Relaxed structures: amorphous Sb20Ge12Ga6Se62

A learned potential made each cell by melting and quenching, and set its density. DFT then relaxed only the atoms.

A cell of the glass (Ga5Ge10Sb17Se51), relaxed in r2SCAN-D3:
83
Lattice="13.5925 0 0 0 13.5925 0 0 0 13.5925" pbc="T T T"
Sb 6.51 8.059 0.319
Se 11.167 5.33 0.438
Se 6.48 10.625 0.399
Sb 3.92 10.832 0.817
Ga 1.988 0.435 0.919
Se 11.995 0.185 0.959
Se 1.104 2.687 0.972
Se 4.37 13.587 0.992
Se 3.985 7.796 1.269
Se 0.704 9.466 1.47
Se 10.394 8.897 1.573
Se 9.174 2.525 1.786
Sb 2.961 4.333 1.905
Se 6.578 4.938 1.901
Se 8.953 12.168 1.86
Ge 10.181 0.498 2.531
Se 0.835 5.76 2.524
Sb 6.669 2.464 2.569
Sb 11.237 6.199 2.869
Sb 12.275 10.223 2.891
Se 1.364 13.266 3.179
Se 4.004 10.701 3.412
Sb 1.603 8.064 3.497
Sb 8.255 5.948 3.646
Ge 0.801 2.203 3.653
Se 7.513 8.346 3.703
Sb 3.935 13.32 3.712
Se 11.381 3.856 4.042
Se 3.181 2.832 4.074
Se 12.9 8.45 4.681
Se 10.724 0.809 4.782
Se 6.844 2.482 5.157
Se 4.714 5.962 5.318
Sb 5.547 8.447 5.62
Se 13.49 11.589 5.933
Sb 6.944 4.895 6.045
Sb 10.945 12.12 6.045
Ge 11.522 4.814 6.175
Se 10.33 6.88 6.274
Se 0.188 5.368 6.557
Se 3.007 9.846 6.653
Se 6.654 11.541 6.655
Se 3.333 13.583 6.693
Se 0.292 1.848 7.006
Ge 0.967 13.211 7.283
Ge 4.38 11.551 7.443
Se 10.333 3.5 7.711
Se 6.527 7.855 7.987
Ga 11.87 1.681 8.316
Se 10.557 13.249 8.298
Ga 7.485 10.006 8.37
Se 0.018 8.969 8.535
Ge 0.158 6.634 8.565
Se 10.025 9.395 8.624
Sb 9.782 6.612 8.83
Se 2.452 6.283 8.949
Se 6.737 1.002 9.373
Sb 2.488 8.878 9.367
Se 0.665 12.292 9.394
Se 5.407 4.565 9.526
Se 4.356 11.511 9.815
Se 2.888 1.786 10.146
Se 12.009 5.999 10.085
Se 12.675 2.188 10.613
Ge 6.852 3.04 10.595
Se 7.402 10.917 10.598
Ga 0.888 0.523 10.913
Ge 9.476 9.911 10.923
Sb 4.892 0.215 11.01
Se 9 3.942 10.996
Ga 3.962 3.772 11.282
Se 5.449 7.616 11.543
Se 9.049 0.273 11.874
Se 9.154 7.769 11.962
Se 1.598 8.682 11.96
Se 11.346 10.932 12.062
Sb 10.509 2.321 12.405
Se 2.385 5.104 12.47
Ge 3.341 7.293 12.575
Se 5.689 2.725 12.653
Se 1.078 12.695 12.8
Sb 11.552 7.754 13.098
Ge 10.25 12.556 13.446

A cell of the glass (Ga5Ge9Sb15Se48), relaxed in r2SCAN-D3:
77
Lattice="13.2544 0 0 0 13.2544 0 0 0 13.2544" pbc="T T T"
Sb 10.182 12.574 0.012
Se 11.332 1.668 0.148
Ge 6.747 10.067 0.274
Se 12.289 11.041 0.364
Se 2.239 0.035 0.46
Se 7.46 2.645 0.55
Se 9.074 9.715 0.685
Sb 5.16 1.481 1.014
Se 3.781 7.193 1.437
Ga 3.47 9.605 1.649
Ge 9.704 5.903 1.745
Se 0.516 3.232 1.977
Se 4.324 3.712 1.959
Se 11.531 7.354 2.039
Sb 0.472 0.606 2.224
Se 7.544 6.731 2.317
Se 5.583 10.579 2.261
Se 9.64 13.038 2.518
Se 10.243 3.916 2.944
Se 1.567 10.259 2.925
Sb 8.94 10.63 3.166
Ge 2.443 3.071 3.293
Sb 1.528 6.605 3.907
Se 2.407 0.874 4.038
Se 11.3 10.21 4.196
Ge 11.315 7.831 4.36
Sb 6.157 4.626 4.494
Ge 8.925 4.464 4.814
Se 6.048 2.103 5.008
Se 2.551 4.529 5.141
Se 3.483 7.801 5.141
Ge 2.499 9.959 5.055
Se 9.168 7.127 5.197
Se 4.122 11.651 5.508
Sb 12.295 2.597 5.723
Se 12.855 6.675 5.701
Se 6.766 9.481 5.867
Se 12.295 0 6.109
Se 0.635 10.102 6.435
Se 9.877 3.301 6.63
Se 6.702 5.341 7.01
Ge 8.589 8.69 7.116
Ge 5.241 10.616 7.317
Sb 6.677 2.709 7.502
Se 10.444 9.994 7.698
Se 0.189 2.808 8.053
Ge 0.097 0.439 8.188
Se 4.183 2.969 8.304
Ga 1.834 10.452 8.442
Se 6.105 12.573 8.36
Se 3.942 9.25 8.712
Se 2.205 12.832 8.778
Se 1.741 5.889 8.874
Se 7.811 8.003 9.198
Sb 4.906 5.248 9.276
Se 11.246 6.526 9.43
Sb 10.215 8.783 10.031
Se 0.161 9.666 10.04
Se 11.811 13.103 10.013
Ga 0.168 7.261 10.053
Se 8.474 1.144 10.215
Se 7.305 4.558 10.248
Sb 7.841 11.9 10.177
Sb 11.611 2.323 10.89
Ga 1.559 4.664 10.925
Se 0.91 2.457 11.296
Ga 6.96 2.509 11.47
Se 4.48 2.022 11.636
Se 3.948 4.38 11.778
Sb 0.8 11.878 11.924
Se 6.286 8.275 12.051
Sb 3.193 7.498 12.218
Se 6.324 12.07 12.273
Se 0.672 6.467 12.383
Se 2.929 10.095 12.552
Se 9.489 5.67 12.674
Sb 6.916 5.833 13.168

A cell of the glass (Ga4Ge10Sb16Se50), relaxed in r2SCAN-D3:
80
Lattice="13.4346 0 0 0 13.4346 0 0 0 13.4346" pbc="T T T"
Sb 11.204 0.616 0.139
Se 12.869 9.639 0.244
Sb 7.024 7.9 0.258
Se 8.576 0.44 0.436
Se 3.19 4.546 0.456
Se 9.59 7.501 0.582
Se 0.924 0.65 0.749
Se 11.444 3.094 0.943
Se 7.066 5.389 0.943
Se 3.201 8.403 1.183
Sb 10.541 9.728 1.449
Sb 1.635 6.36 1.495
Se 4.615 12.72 1.683
Ge 5.03 4.791 1.934
Se 5.897 2.67 2.529
Se 6.637 9.079 2.529
Se 11.162 12.831 2.465
Ge 0.033 13.121 2.745
Sb 3.651 1.412 2.841
Ge 4.531 8.219 3.126
Se 1.451 11.373 3.412
Se 11.837 8.603 3.516
Se 9.392 2.954 3.727
Sb 10.743 5.132 3.82
Se 4.524 5.982 3.938
Se 0.235 1.561 4.181
Se 9.092 10.616 4.39
Se 8.681 6.523 4.563
Se 7.769 0.271 4.751
Se 4.307 9.786 4.887
Ga 13.355 10.18 4.868
Ge 9.879 8.498 5.025
Se 4.065 0.538 5.268
Sb 11.029 1.916 5.518
Se 2.126 4.01 5.668
Se 0.844 8.146 5.684
Se 11.754 4.335 6.109
Sb 7.272 11.547 6.119
Se 6.089 3.674 6.22
Se 12.218 11.814 6.173
Sb 0.877 13.317 6.234
Ge 3.958 2.669 6.359
Ge 7.19 1.616 6.625
Ge 2.846 8.936 6.588
Se 10.882 8.4 7.163
Se 3.804 7.013 7.548
Se 6.92 8.402 7.567
Se 9.156 2.035 7.821
Ge 1.297 3.29 7.802
Se 2.656 10.964 7.775
Se 13.073 1.558 7.918
Se 9.136 11.695 7.953
Se 5.953 0.189 8.112
Ge 9 9.36 8.281
Se 3.303 2.34 8.62
Se 8.814 5.285 8.865
Se 0.418 5.177 8.982
Ge 7.436 7.087 9.502
Se 12.921 8.929 9.735
Sb 7.931 0.527 9.822
Ga 1.541 10.182 9.759
Ga 3.708 7.265 9.89
Se 10.734 2.587 10.632
Se 8.899 8.717 10.563
Se 6.701 2.671 10.725
Se 2.096 5.404 10.655
Se 5.688 6.236 10.814
Se 0.612 12.178 10.877
Se 3.271 9.23 11.119
Sb 8.786 4.217 11.225
Se 10.377 11.842 11.191
Ga 12.343 10.482 11.47
Se 6.271 12.094 11.568
Se 3.374 0.714 11.678
Sb 12.66 3.564 12.121
Se 11.884 5.985 12.092
Sb 0.705 7.285 12.219
Sb 8.464 11.466 12.904
Sb 5.614 0.785 13.045
Sb 2.312 12.222 13.016

A cell of the glass (Ga5Ge9Sb15Se48), relaxed in r2SCAN-D3:
77
Lattice="13.2544 0 0 0 13.2544 0 0 0 13.2544" pbc="T T T"
Se 2.425 4.948 0.003
Se 9.939 12.066 0.045
Ga 5.732 3.579 0.091
Ge 12.125 11.26 0.315
Ga 6.34 7.743 0.553
Se 8.281 3.262 0.708
Se 4.447 1.927 1.103
Se 4.053 11.714 1.197
Se 2.583 8.557 1.298
Se 0.625 1.557 1.618
Se 5.538 5.563 1.583
Sb 11.209 6.118 1.815
Ga 0.342 8.982 1.848
Se 6.374 9.146 2.422
Ge 9.408 12.081 2.364
Ge 7.636 4.805 2.49
Se 13.112 11.32 2.485
Se 7.112 12.848 2.493
Ge 8.239 1.652 2.673
Se 10.379 0.849 3.213
Se 8.937 6.577 3.172
Ge 0.293 3.076 3.358
Se 11.385 4.088 3.385
Se 2.11 4.609 3.455
Se 12.714 7.474 3.473
Se 9.534 10.049 3.479
Sb 4.292 8.359 3.706
Se 7.221 3.159 4.206
Ge 11.697 9.978 4.611
Se 4.193 10.738 4.806
Se 3.577 1.659 5.429
Se 13.056 1.97 5.415
Sb 1.564 0.007 5.463
Se 6.16 7.714 5.832
Sb 2.239 4.55 6.059
Se 10.101 8.015 6.282
Se 2.414 7.235 6.367
Sb 9.795 3.405 6.514
Se 4.791 4.447 6.543
Ge 5.686 9.972 6.491
Se 7.754 11.109 6.538
Se 11.503 11.53 6.848
Se 9.622 0.844 6.972
Sb 12.386 7.437 7.369
Se 13.206 10.027 7.589
Se 5.918 0.251 7.817
Sb 4.559 6.787 7.764
Se 1.721 13.016 7.998
Sb 3.708 1.532 8.059
Se 8.015 4.213 8.147
Sb 9.218 9.711 8.161
Se 11.717 3.678 8.474
Se 4.433 9.933 8.465
Sb 11.307 1.009 8.914
Se 7.667 7.724 8.973
Se 2.089 5.226 9.52
Ga 5.605 11.804 9.456
Se 11.569 7.122 9.829
Sb 9.712 4.135 10.186
Se 1.671 8.801 10.161
Sb 12.668 9.832 10.429
Se 7.586 11.134 10.703
Se 9.637 1.599 10.805
Se 3.91 12.7 10.912
Se 5.448 3.842 11.005
Ge 7.149 8.816 10.987
Ge 3.065 3.879 11.213
Se 1.779 1.926 11.254
Sb 0.569 6.366 11.396
Se 4.958 8.258 11.842
Se 0.329 12.09 11.934
Se 12.117 4.398 12.347
Sb 2.989 10.43 12.512
Se 8.439 7.806 12.698
Sb 5.497 13.248 12.993
Ga 0.745 3.1 13.071
Se 12.062 8.859 13.17

A cell of the glass (Ga5Ge10Sb17Se51), relaxed in r2SCAN-D3:
83
Lattice="13.5925 0 0 0 13.5925 0 0 0 13.5925" pbc="T T T"
Ga 11.907 4.323 0.197
Ge 6.164 10.05 0.517
Se 1.818 7.787 0.576
Ga 0.317 0.681 0.685
Se 9.608 4.463 0.659
Sb 9.14 12.067 0.661
Ge 6.244 0.83 0.789
Ga 9.753 2.108 0.851
Se 2.118 2.273 1.091
Se 11.507 8.011 1.065
Se 5.808 12.021 1.827
Se 13.45 4.771 1.958
Se 5.993 8.138 1.952
Sb 13.536 7.504 2.663
Se 9.395 0.868 2.845
Se 0.242 10.271 2.924
Se 13.473 13.454 2.864
Sb 8.361 7.598 2.97
Sb 4.993 3.275 3.106
Se 9.102 10.117 3.264
Se 7.422 4.222 3.38
Sb 12.347 2.207 3.552
Sb 2.964 0.206 3.732
Sb 7.37 11.948 4.09
Se 5.286 1.207 4.673
Se 0.855 3.281 4.731
Se 10.478 4.331 4.718
Se 4.211 5.238 4.684
Se 11.572 7.534 4.76
Ge 1.553 10.16 4.855
Sb 5.524 9.868 5.002
Sb 11.627 10.022 5.043
Ge 6.5 5.362 5.272
Se 3.406 11.661 5.274
Sb 9.205 1.947 5.352
Se 7.525 7.521 5.447
Se 2.186 7.987 5.471
Se 11.637 0.987 5.759
Sb 1.405 1.147 6.043
Se 0.175 10.804 6.702
Se 8.174 13.023 6.699
Sb 11.53 4.349 7.07
Se 3.092 2.706 7.224
Se 6.477 4.068 7.264
Se 6.079 10.443 7.421
Se 10.076 9.671 7.465
Ga 1.232 8.73 7.599
Sb 10.345 12.343 7.793
Se 9.866 6.177 7.941
Sb 4.836 8.248 8.085
Se 9.902 2.594 8.219
Se 13.142 7.292 8.496
Ge 8.435 4.455 8.605
Ge 3.631 1.469 9.118
Ge 11.605 8.921 9.224
Se 2.833 9.435 9.186
Se 2.695 12.881 9.193
Se 4.075 5.106 9.522
Se 5.878 1.628 9.673
Se 6.563 8.053 9.977
Se 12.988 10.713 9.966
Se 12.584 0.653 10.074
Se 9.339 12.317 10.174
Ga 5.745 3.787 10.735
Ge 1.174 0.162 10.809
Se 2.168 2.426 10.924
Se 7.988 4.543 10.884
Ge 11.516 12.287 11.004
Se 3.024 6.49 11.13
Se 10.45 8.11 11.097
Se 13.059 5.443 11.923
Sb 5.275 7.42 12.106
Sb 12.751 8.103 12.406
Se 4.351 9.81 12.632
Se 4.681 13.524 12.679
Se 8.106 10.192 12.794
Se 1.204 12.563 12.801
Se 8.338 0.702 12.93
Ge 3.595 1.96 12.896
Se 5.13 3.738 13.081
Se 11.988 1.917 13.333
Se 11.561 11.864 13.33
Sb 1.659 5.324 13.563

A cell of the glass (Ga5Ge10Sb17Se51), relaxed in r2SCAN-D3:
83
Lattice="13.5925 0 0 0 13.5925 0 0 0 13.5925" pbc="T T T"
Se 8.018 13.36 0.178
Se 1.242 1.691 0.346
Se 1.388 5.621 0.595
Se 6.973 3.05 0.728
Ge 4.842 4.039 0.81
Sb 8.77 6.466 0.761
Se 12.007 12.571 1.009
Se 5.107 6.356 1.223
Ga 12.988 6.753 1.333
Se 9.665 8.931 1.313
Se 11.071 5.275 1.436
Ge 9.859 13.291 1.691
Sb 1.144 3.643 2.144
Se 2.929 8.973 2.429
Se 10.123 1.925 2.603
Se 3.64 3.011 2.585
Se 6.563 9.809 2.606
Sb 0.583 10.095 2.604
Se 3.991 12.678 2.832
Se 7.943 5.903 3.384
Se 13.27 7.859 3.54
Ge 4.525 10.462 3.469
Se 9.095 12.247 3.703
Se 0.728 0.879 3.873
Sb 10.299 6.987 4.048
Ge 8.89 0.929 4.377
Se 6.732 1.825 4.425
Se 3.723 6.093 4.444
Sb 6.748 7.976 4.627
Ge 2.535 13.137 4.631
Se 1.043 11.169 5.174
Sb 12.627 13.078 5.255
Sb 2.562 8.168 5.43
Se 9.045 8.917 5.431
Se 4.439 10.03 5.816
Se 10.834 5.325 5.969
Se 1.233 3.812 6.202
Se 3.543 0.646 6.434
Se 10.104 1.346 6.418
Ga 5.986 0.817 6.494
Sb 4.107 5.12 6.86
Se 6.503 6.176 7.129
Se 7.121 12.367 7.07
Sb 7.864 3.862 7.168
Se 10.792 11.447 7.524
Se 13.499 0.037 7.64
Sb 9.58 6.866 7.751
Ge 9.204 13.161 7.824
Ge 0.566 2.295 7.854
Sb 0.166 5.704 7.875
Se 2.86 7.196 7.893
Se 6.03 2.428 8.301
Se 12.278 3.47 8.746
Se 11.736 8.021 8.676
Sb 2.535 11.878 8.912
Se 8.021 9.364 9.134
Se 9.116 4.663 9.295
Ga 10.34 9.858 9.26
Se 0.636 10.154 9.341
Se 2.143 2.411 9.651
Se 9.287 0.538 10.019
Se 4.568 10.764 10.084
Se 1.074 5.737 10.295
Se 13.089 0.132 10.938
Ge 0.131 3.607 10.925
Se 6.298 6.025 10.894
Ga 7.78 7.92 10.991
Sb 2.182 0.124 11.195
Ga 13.366 11.211 11.239
Sb 7.702 12.468 11.308
Se 10.907 10.81 11.524
Se 5.517 0.284 11.585
Sb 6.436 2.743 11.739
Se 9.964 6.973 11.711
Se 2.987 8.013 12.082
Se 4.002 3.614 12.23
Ge 5.159 7.209 12.586
Sb 3.89 10.367 12.556
Se 6.661 9.065 12.818
Ge 10.905 8.795 12.891
Se 1.448 11.485 12.95
Sb 12.416 1.228 13.28
Se 13.175 8.489 13.263
